Relaxed crystal structures

V2Si (I4/mmm), relaxed in PBE:
{"group": "I4/mmm", "cell": {"a": 3.137, "c": 7.977}, "sites": [["Si", "2a", 0, 0, 0], ["V", "4e", 0, 0, 0.3306]]}

V2Be (I4/mmm), relaxed in PBE:
{"group": "I4/mmm", "cell": {"a": 3.045, "c": 7.634}, "sites": [["Be", "2a", 0, 0, 0], ["V", "4e", 0, 0, 0.3423]]}
